Relaxed point defects in Ti7N8 (Fmm2)

Each is one defect in a periodic cell, named by the atoms that it adds and removes. Nearby atoms may have rearranged, and its site needn't be the most stable one. Unless it was free, the lattice is the bulk crystal's, which may come from another functional.

One interstitial H atom (HN32Ti28), relaxed in r2SCAN with the lattice free:
61
Lattice="5.9602 0 5.9374 0 -8.444 5.9374 0 16.888 -23.7497" pbc="T T T"
Ti 0.006 14.844 -20.988
Ti 1.464 12.647 -19.281
N 1.489 14.795 -19.333
Ti 3.111 14.786 -17.776
H 0.006 8.449 -16.875
N 1.548 10.673 -16.296
N 4.424 14.67 -16.296
Ti 0.006 10.499 -15.051
Ti 2.944 10.475 -14.873
N 0.006 8.449 -14.784
Ti 1.505 8.449 -13.473
N 1.489 10.547 -13.396
N 4.43 10.569 -13.404
Ti 4.508 12.647 -13.344
Ti 4.545 8.449 -13.175
N 0.006 4.337 -11.894
Ti 0.006 6.432 -11.916
N 0.006 8.449 -11.883
N 2.952 8.449 -11.91
Ti 3.111 10.557 -11.839
Ti 1.465 4.262 -10.43
N 1.507 6.364 -10.396
Ti 1.601 8.449 -10.393
N 0.006 4.218 -8.919
N 2.986 4.227 -8.902
Ti 3.029 6.424 -8.936
N 1.542 6.33 -7.467
N 4.483 6.351 -7.459
Ti 4.467 8.449 -7.535
Ti 1.464 4.252 -7.407
Ti 0.006 2.022 -5.979
N 0.006 4.118 -5.957
N 2.986 4.227 -5.947
N 1.507 2.091 -4.458
Ti 1.465 4.192 -4.492
Ti 4.507 4.262 -4.492
N 4.424 2.229 -4.421
Ti 3.029 2.031 -2.998
Ti 0.006 -2.092 -2.875
N 0.006 0.005 -2.927
N 2.935 0.005 -2.926
N 1.542 2.125 -1.53
N 4.483 2.103 -1.521
Ti 1.428 0.005 -1.3
N 0.006 0.005 -0.084
Ti 2.861 -2.102 0.036
N 3.02 0.005 -0.036
N 1.548 -2.218 1.517
N 4.466 -2.08 1.479
Ti 4.371 0.005 1.482
N 4.466 2.091 1.479
Ti 2.944 -2.02 2.939
N 0.006 -4.207 2.956
N 2.986 -4.217 2.973
N 3.037 0.005 3.011
Ti 0.006 -6.341 3.063
N 4.43 -2.114 4.408
Ti 4.508 -4.192 4.468
N 2.986 -4.217 5.928
Ti 2.861 -6.331 5.973
Ti 4.507 -4.252 7.383
